Relaxed surfaces of Y3Sb5O12 (I-43m)

Miller indices refer to the conventional cell with roughly a = 10.8 Å. A slab's termination, or an adsorbate's site, needn't be the most stable one. Unless it was free, the lattice is the bulk crystal's, which may come from another functional.

A (111) slab (96 O, 40 Sb and 24 Y atoms), relaxed in r2SCAN with the first 58 atoms held:
160
Lattice="15.2551 0 0 7.6276 13.2113 0 0 0 28.508" pbc="T T F"
O 11.605 6.7 12.496
O 18.906 6.7 12.496
O 15.255 13.023 12.496
O 6.103 3.523 12.853
O 9.153 3.523 12.853
O 7.628 6.165 12.853
O 13.73 3.335 13.12
O 16.78 3.335 13.12
O 9.753 10.223 13.12
O 20.757 10.223 13.12
O 11.278 12.865 13.12
O 19.232 12.865 13.12
Sb 2.155 1.244 13.473
Sb 13.1 1.244 13.473
Sb 7.628 10.723 13.473
Sb 15.255 4.538 13.628
Sb 11.557 10.942 13.628
Sb 18.953 10.942 13.628
Y 5.721 1.101 13.676
Y 9.534 1.101 13.676
Y 3.814 4.404 13.676
Y 11.441 4.404 13.676
Y 5.721 7.707 13.676
Y 9.534 7.707 13.676
Sb 7.628 4.404 13.818
Sb 13.1 7.564 13.878
Sb 17.41 7.564 13.878
Sb 15.255 11.296 13.878
O 3.789 2.188 14.006
O 11.466 2.188 14.006
O 7.628 8.836 14.006
O 7.628 1.789 14.63
O 5.363 5.711 14.63
O 9.892 5.711 14.63
O 12.991 5.74 14.59
O 17.52 5.74 14.59
O 11.466 8.38 14.59
O 19.044 8.38 14.59
O 13.73 12.303 14.59
O 16.78 12.303 14.59
O 15.255 4.215 15.61
O 11.278 11.104 15.61
O 19.232 11.104 15.61
O 13.73 7.927 15.967
O 16.78 7.927 15.967
O 15.255 10.568 15.967
O 5.502 1.416 16.234
O 9.753 1.416 16.234
O 3.977 4.057 16.234
O 11.278 4.057 16.234
O 6.103 7.739 16.234
O 9.153 7.739 16.234
Sb 7.628 1.916 16.587
Sb 5.473 5.648 16.587
Sb 9.782 5.648 16.587
Sb 3.698 2.135 16.742
Sb 11.557 2.135 16.742
Sb 7.628 8.942 16.742
Sb 9.875 11.914 7.757
O 10.324 10.133 8.413
O 11.641 12.415 8.413
Sb 12.371 10.473 9.312
O 11.557 2.135 9.526
O 9.022 12.406 9.502
O 3.711 2.284 9.568
O 7.505 8.855 9.568
O 15.206 1.89 9.857
O 21.221 12.308 9.857
O 13.398 6.079 10.034
O 16.689 11.78 10.034
O 17.081 6.025 10.073
O 18.578 8.618 10.073
O 11.68 8.631 10.362
O 13.62 11.992 10.362
Y 11.568 0.049 10.509
Y 3.874 0.106 10.522
Y 13.369 3.168 10.509
Sb 11.493 6.714 10.489
Sb 18.941 6.68 10.482
Y 9.473 9.803 10.522
Sb 15.187 13.112 10.489
Sb 15.17 0.049 10.629
Sb 10.028 3.018 10.591
Sb 5.242 3.148 10.588
Y 1.873 3.157 10.551
Sb 7.522 7.098 10.588
Y 5.83 10.01 10.551
O 11.26 11.114 10.811
O 15.229 4.413 10.905
Sb 15.218 6.344 10.86
Sb 17.37 10.072 10.86
O 19.048 11.027 10.905
O 9.936 1.244 11.481
O 5.441 1.364 11.457
O 11.518 3.984 11.481
O 3.731 4.108 11.481
O 9.167 7.817 11.457
O 5.935 7.926 11.481
O 2.24 1.269 11.556
O 13.053 1.271 11.557
O 7.648 10.636 11.556
Y 13.388 5.391 16.722
Y 11.436 8.896 16.74
Y 13.269 12.071 16.74
Y 17.28 12.133 16.722
Y 17.051 5.436 16.768
Y 19.073 8.937 16.768
Sb 15.249 8.811 16.932
Sb 9.732 11.997 17.027
Sb 15.276 2.349 17.071
Sb 20.858 12.019 17.071
O 7.631 0.033 17.375
O 3.839 6.591 17.37
O 11.415 6.586 17.375
O 13.739 3.435 17.622
O 19.149 12.807 17.622
O 16.787 3.446 17.73
O 9.879 10.141 17.703
O 20.664 10.161 17.73
O 11.412 12.797 17.703
O 15.168 6.105 17.813
O 12.953 10.137 17.791
O 17.552 10.234 17.813
O 11.392 2.23 18.706
O 4.019 2.311 18.704
O 7.636 8.575 18.704
O 9.148 12.334 18.999
O 15.14 1.742 19.051
O 21.316 12.44 19.051
O 17.305 5.864 19.297
O 11.668 8.417 19.319
O 18.83 8.504 19.297
O 13.8 12.109 19.319
Sb 7.61 0.185 19.484
O 13.007 5.611 19.468
Sb 11.272 6.529 19.484
Sb 3.857 6.581 19.503
O 16.899 12.353 19.468
Y 11.649 0.129 19.802
Y 13.34 3.058 19.802
Sb 15.198 6.162 19.79
Sb 13.054 10.078 19.765
Sb 17.517 10.18 19.79
Y 3.727 0.043 19.915
Y 9.454 9.962 19.915
Y 1.866 3.13 19.955
Y 5.85 10.03 19.955
Sb 5.273 3.075 20.162
Sb 7.601 7.108 20.162
Sb 7.754 13.138 20.241
O 11.438 11.011 20.344
O 15.235 4.305 20.368
O 19.145 11.077 20.368
O 2.068 1.132 20.667
O 7.681 10.854 20.667
O 5.319 1.275 20.836
O 9.183 7.967 20.836
O 12.774 1.432 20.948
O 3.706 3.89 20.893
O 6.112 8.057 20.893

A (100) slab (48 O, 20 Sb and 12 Y atoms), relaxed in r2SCAN with the first 32 atoms held:
80
Lattice="10.787 0 0 0 10.787 0 0 0 26.2513" pbc="T T F"
O 6.506 1.078 11.507
O 4.315 4.315 11.542
O 9.709 4.281 11.507
O 1.078 6.506 11.507
O 6.472 6.472 11.542
O 4.281 9.709 11.507
O 3.66 1.503 11.932
O 1.503 3.66 11.932
O 9.284 7.127 11.932
O 7.127 9.284 11.932
O 6.896 3.89 12.163
O 3.89 6.896 12.163
Sb 5.393 5.393 12.775
Sb 8.172 2.615 13.043
Sb 2.615 8.172 13.043
Y 5.393 0 13.126
Y 0 5.393 13.126
Sb 2.779 2.779 13.208
Sb 8.008 8.008 13.208
Sb 0 0 13.476
O 1.503 1.503 14.089
O 9.284 9.284 14.089
O 6.896 1.734 14.319
O 9.053 3.89 14.319
O 1.734 6.896 14.319
O 3.89 9.053 14.319
O 4.315 1.113 14.744
O 9.709 1.078 14.71
O 1.113 4.315 14.744
O 9.674 6.472 14.744
O 1.078 9.709 14.71
O 6.472 9.674 14.744
Sb 7.828 2.76 7.724
Sb 2.959 8.027 7.724
Y 0 5.393 8.028
Sb 5.393 5.393 7.967
O 9.406 3.754 8.286
O 1.381 7.033 8.286
O 6.733 3.964 8.849
O 4.054 6.823 8.849
O 4.16 4.244 8.972
O 6.627 6.543 8.972
O 7.576 1.595 9.188
O 3.211 9.192 9.188
O 4.094 1.108 9.325
O 6.693 9.679 9.325
O 1.127 4.304 9.403
O 9.66 6.483 9.403
Y 5.259 2.57 10.295
Y 5.528 8.217 10.295
Sb 2.974 0.043 10.449
Y 2.864 5.431 10.377
Y 7.923 5.356 10.377
Sb 7.813 10.744 10.449
Sb 0.145 3.05 10.572
Sb 10.642 7.737 10.572
Sb 5.538 2.343 15.679
Sb 5.249 8.444 15.679
Sb 2.419 5.436 15.802
Sb 8.368 5.351 15.802
Y 2.529 0.037 15.874
Y 8.258 10.75 15.874
Y 10.652 2.824 15.956
Y 0.135 7.963 15.956
O 6.521 1.09 16.848
O 4.266 9.697 16.848
O 9.487 4.285 16.926
O 1.3 6.502 16.926
O 2.183 3.799 17.063
O 8.604 6.988 17.063
O 9.553 1.149 17.279
O 1.234 9.638 17.279
O 1.34 1.429 17.403
O 9.447 9.358 17.403
O 4.013 1.64 17.965
O 6.774 9.147 17.965
Y 5.393 0 18.223
Sb 0 0 18.284
Sb 2.435 2.633 18.528
Sb 8.352 8.154 18.528
